Relaxed surfaces of NiPd3 (Pm-3m)

Miller indices refer to the conventional cell with roughly a = 3.8 Å. A slab's termination, or an adsorbate's site, needn't be the most stable one. Unless it was free, the lattice is the bulk crystal's, which may come from another functional.

A (111) slab (5 Ni and 15 Pd atoms, net moment 10.3 μB), relaxed in r2SCAN:
20
Lattice="5.411 0 0 2.7055 4.6861 0 0 0 23.1162" pbc="T T F"
Pd 4.072 2.351 7.115
Pd 6.75 2.351 7.115
Pd 5.411 4.67 7.115
Ni 0 0 7.234
Ni 5.411 3.124 9.271
Pd 1.363 0.787 9.356
Pd 4.048 0.787 9.356
Pd 2.706 3.112 9.356
Ni 2.706 1.562 11.558
Pd 5.411 1.562 11.558
Pd 4.058 3.905 11.558
Pd 6.764 3.905 11.558
Ni 0 0 13.846
Pd 2.706 0.012 13.76
Pd 1.363 2.337 13.76
Pd 4.048 2.337 13.76
Ni 5.411 3.124 15.882
Pd 1.339 0.773 16.001
Pd 4.072 0.773 16.001
Pd 2.706 3.14 16.001

A (100) slab (3 Ni and 9 Pd atoms, net moment 6.1 μB), relaxed in r2SCAN with the first 4 atoms held:
12
Lattice="3.8262 0 0 0 3.8262 0 0 0 23.8454" pbc="T T F"
Ni 0 0 10.966
Pd 1.913 1.913 10.966
Pd 1.913 0 12.879
Pd 0 1.913 12.879
Pd 1.913 1.913 7.094
Ni 0 0 7.329
Pd 1.913 0 9.044
Pd 0 1.913 9.044
Ni 0 0 14.805
Pd 1.913 1.913 14.784
Pd 1.913 0 16.666
Pd 0 1.913 16.666

A (221) slab (18 Ni and 54 Pd atoms, net moment 37.7 μB), relaxed in r2SCAN:
72
Lattice="5.411 0 0 0 16.2331 0 0 0 25.7585" pbc="T T F"
Pd 1.397 1.356 7.241
Pd 4.014 1.356 7.241
Pd 2.706 7.146 7.847
Pd 0 15.347 7.818
Ni 2.706 15.423 7.914
Ni 0 7.088 7.971
Pd 1.372 4.896 8.349
Pd 4.039 4.896 8.349
Pd 1.338 13.139 8.398
Pd 4.073 13.139 8.398
Pd 2.706 10.856 8.98
Pd 0 2.721 9.073
Ni 2.706 2.69 9.094
Ni 0 10.866 9.093
Pd 1.336 8.659 9.557
Pd 4.075 8.659 9.557
Pd 1.347 0.493 9.769
Pd 4.064 0.493 9.769
Ni 2.706 6.277 10.215
Pd 0 6.279 10.265
Ni 0 14.423 10.301
Pd 2.706 14.428 10.374
Pd 1.358 12.173 10.945
Pd 4.053 12.173 10.945
Pd 1.354 4.016 10.982
Pd 4.057 4.016 10.982
Ni 2.706 9.922 11.51
Pd 0 9.894 11.581
Ni 0 1.826 11.685
Pd 2.706 1.803 11.747
Pd 1.356 7.606 12.141
Pd 4.055 7.606 12.141
Pd 1.346 15.782 12.271
Pd 4.065 15.782 12.271
Ni 0 5.411 12.879
Pd 2.706 5.411 12.879
Pd 0 13.528 12.879
Ni 2.706 13.528 12.879
Pd 1.346 11.274 13.488
Pd 4.065 11.274 13.488
Pd 1.356 3.216 13.617
Pd 4.055 3.216 13.617
Pd 2.706 9.019 14.012
Ni 0 8.996 14.074
Pd 0 0.929 14.178
Ni 2.706 0.901 14.248
Pd 1.354 6.806 14.776
Pd 4.057 6.806 14.776
Pd 1.358 14.883 14.813
Pd 4.053 14.883 14.813
Pd 2.706 12.627 15.385
Pd 0 4.543 15.493
Ni 2.706 4.545 15.544
Ni 0 12.633 15.458
Pd 1.347 10.329 15.989
Pd 4.064 10.329 15.989
Pd 1.336 2.163 16.202
Pd 4.075 2.163 16.202
Pd 0 8.101 16.686
Ni 2.706 8.132 16.665
Ni 0 16.189 16.665
Pd 2.706 16.199 16.779
Pd 1.372 5.926 17.41
Pd 4.039 5.926 17.41
Pd 1.338 13.917 17.361
Pd 4.073 13.917 17.361
Ni 0 3.734 17.788
Ni 2.706 11.633 17.845
Pd 2.706 3.677 17.911
Pd 0 11.708 17.94
Pd 1.397 9.467 18.518
Pd 4.014 9.467 18.518

A (211) slab (14 Ni and 42 Pd atoms, net moment 28.7 μB), relaxed in r2SCAN:
56
Lattice="5.411 0 0 0 13.2543 0 0 0 25.2142" pbc="T T F"
Pd 1.356 0.104 7.29
Pd 4.055 0.104 7.29
Pd 2.706 2.286 7.915
Ni 0 2.189 8.049
Pd 2.706 8.599 7.963
Ni 0 8.919 8.121
Pd 1.354 10.983 8.586
Pd 4.057 10.983 8.586
Pd 1.328 4.463 8.659
Pd 4.083 4.463 8.659
Pd 0 6.682 9.323
Ni 2.706 0.015 9.478
Ni 2.706 6.613 9.522
Pd 0 13.142 9.576
Pd 1.356 2.204 10.276
Pd 4.055 2.204 10.276
Pd 1.367 8.856 10.295
Pd 4.044 8.856 10.295
Ni 0 4.45 10.942
Pd 2.706 4.441 10.983
Ni 0 11.031 11.041
Pd 2.706 11.098 11.01
Pd 1.346 6.632 11.804
Pd 4.065 6.632 11.804
Pd 1.355 0.008 11.881
Pd 4.056 0.008 11.881
Pd 0 2.209 12.607
Ni 2.706 2.209 12.607
Pd 0 8.836 12.607
Ni 2.706 8.836 12.607
Pd 1.355 4.41 13.333
Pd 4.056 4.41 13.333
Pd 1.346 11.04 13.41
Pd 4.065 11.04 13.41
Ni 0 6.641 14.173
Pd 2.706 6.574 14.205
Pd 2.706 13.231 14.232
Ni 0 13.222 14.272
Pd 1.356 2.214 14.938
Pd 4.055 2.214 14.938
Pd 1.367 8.816 14.92
Pd 4.044 8.816 14.92
Pd 0 4.53 15.638
Ni 2.706 4.403 15.736
Ni 2.706 11.059 15.692
Pd 0 10.991 15.891
Pd 1.354 6.69 16.628
Pd 4.057 6.69 16.628
Pd 1.328 13.21 16.555
Pd 4.083 13.21 16.555
Ni 0 8.754 17.093
Ni 0 2.229 17.165
Pd 2.706 2.132 17.299
Pd 2.706 9.074 17.251
Pd 1.356 4.314 17.924
Pd 4.055 4.314 17.924
